Relaxed surfaces of UCu5 (F-43m)

Miller indices refer to the conventional cell with roughly a = 7.0 Å. A slab's termination, or an adsorbate's site, needn't be the most stable one. Unless it was free, the lattice is the bulk crystal's, which may come from another functional.

A (111) slab (40 Cu and 8 U atoms), relaxed in RPBE with the first 24 atoms held:
48
Lattice="8.7412 0 0 0 10.0928 0 0 0 22.1251" pbc="T T F"
Cu 5.827 0 6.831
Cu 1.456 2.523 6.831
Cu 5.827 5.047 6.831
Cu 1.456 7.569 6.831
Cu 2.912 0.004 6.897
Cu 7.283 2.519 6.897
Cu 2.912 5.05 6.897
Cu 7.283 7.566 6.897
U 4.369 2.527 7.423
U 8.74 5.042 7.423
U 4.369 7.574 7.423
U 8.74 10.089 7.423
Cu 4.39 0.002 9.038
Cu 6.548 1.249 9.045
Cu 2.177 1.274 9.045
Cu 0.019 2.521 9.038
Cu 2.175 3.772 9.041
Cu 6.545 3.797 9.041
Cu 4.39 5.049 9.038
Cu 2.177 6.321 9.045
Cu 6.548 6.295 9.045
Cu 0.019 7.567 9.038
Cu 2.175 8.818 9.041
Cu 6.545 8.844 9.041
Cu 8.74 -0.001 10.444
Cu 4.369 2.524 10.444
Cu 8.74 5.046 10.444
Cu 4.369 7.57 10.444
Cu 5.828 0.001 11.09
Cu 1.458 2.522 11.09
Cu 5.828 5.048 11.09
Cu 1.458 7.568 11.09
U 2.913 0.002 11.603
U 7.284 2.521 11.603
U 2.913 5.049 11.603
U 7.284 7.567 11.603
Cu 0.715 1.25 13.184
Cu 5.085 1.273 13.184
Cu 2.927 2.525 13.185
Cu 0.715 3.807 13.169
Cu 5.085 3.763 13.169
Cu 7.298 5.045 13.185
Cu 0.715 6.297 13.184
Cu 5.085 6.319 13.184
Cu 2.927 7.571 13.185
Cu 5.085 8.809 13.169
Cu 0.715 8.853 13.169
Cu 7.298 10.091 13.185

A (111) slab with C added as an adsorbate (1 C, 40 Cu and 8 U atoms, net moment 1.2 μB), relaxed in RPBE with the first 24 atoms held:
49
Lattice="8.7412 0 0 0 10.0928 0 0 0 22.1251" pbc="T T F"
Cu 7.3 0 6.449
Cu 2.93 2.524 6.449
Cu 7.3 5.046 6.449
Cu 2.93 7.57 6.449
Cu 0.719 1.25 6.451
Cu 5.089 1.273 6.451
Cu 0.719 3.804 6.458
Cu 5.089 3.766 6.458
Cu 0.719 6.297 6.451
Cu 5.089 6.319 6.451
Cu 0.719 8.85 6.458
Cu 5.089 8.812 6.458
U 2.915 0 8.014
U 7.285 2.523 8.014
U 2.915 5.046 8.014
U 7.285 7.57 8.014
Cu 1.461 2.525 8.547
Cu 5.832 5.044 8.547
Cu 1.461 7.572 8.547
Cu 5.832 10.091 8.547
Cu 0.001 0 9.045
Cu 4.372 2.523 9.045
Cu 0.001 5.046 9.045
Cu 4.372 7.57 9.045
Cu 2.188 8.829 10.539
Cu 4.406 0.082 10.557
Cu 6.629 1.231 10.552
Cu 2.253 1.293 10.556
Cu 0.045 2.476 10.562
Cu 2.19 3.782 10.608
Cu 6.563 3.781 10.55
Cu 4.336 5.103 10.561
Cu 2.114 6.278 10.56
Cu 6.482 6.339 10.557
Cu 8.71 7.49 10.559
Cu 6.561 8.839 10.562
U 4.239 7.737 12.179
U 0.142 9.933 12.173
U 4.626 2.702 12.338
U 8.483 4.892 12.334
Cu 3.08 0.253 12.715
Cu 2.843 5.106 12.709
Cu 7.203 7.576 12.7
Cu 5.907 0.006 12.754
Cu 7.543 2.119 12.78
Cu 1.533 2.479 12.761
Cu 5.556 5.48 12.848
Cu 1.29 7.314 12.781
C 6.548 3.809 12.865

A (111) slab (40 Cu and 8 U atoms), relaxed in RPBE with the first 24 atoms held:
48
Lattice="8.7412 0 0 0 10.0928 0 0 0 22.1251" pbc="T T F"
Cu 7.3 0 6.449
Cu 2.93 2.524 6.449
Cu 7.3 5.046 6.449
Cu 2.93 7.57 6.449
Cu 0.719 1.25 6.451
Cu 5.089 1.273 6.451
Cu 0.719 3.804 6.458
Cu 5.089 3.766 6.458
Cu 0.719 6.297 6.451
Cu 5.089 6.319 6.451
Cu 0.719 8.85 6.458
Cu 5.089 8.812 6.458
U 2.915 0 8.014
U 7.285 2.523 8.014
U 2.915 5.046 8.014
U 7.285 7.57 8.014
Cu 1.461 2.525 8.547
Cu 5.832 5.044 8.547
Cu 1.461 7.572 8.547
Cu 5.832 10.091 8.547
Cu 0.001 0 9.045
Cu 4.372 2.523 9.045
Cu 0.001 5.046 9.045
Cu 4.372 7.57 9.045
Cu 4.375 0.003 10.563
Cu 2.188 1.264 10.564
Cu 6.559 1.26 10.563
Cu 0.004 2.521 10.563
Cu 2.186 3.784 10.57
Cu 6.557 3.786 10.571
Cu 4.375 5.05 10.564
Cu 2.188 6.31 10.564
Cu 6.559 6.306 10.565
Cu 0.004 7.567 10.564
Cu 2.187 8.83 10.571
Cu 6.557 8.832 10.57
U 4.372 2.528 12.187
U 0.002 5.041 12.188
U 4.373 7.574 12.188
U 0.002 10.088 12.187
Cu 2.918 0.01 12.721
Cu 7.289 2.513 12.72
Cu 2.918 5.055 12.72
Cu 7.288 7.562 12.721
Cu 5.825 0.005 12.77
Cu 1.455 2.518 12.771
Cu 5.827 5.052 12.773
Cu 1.455 7.565 12.772
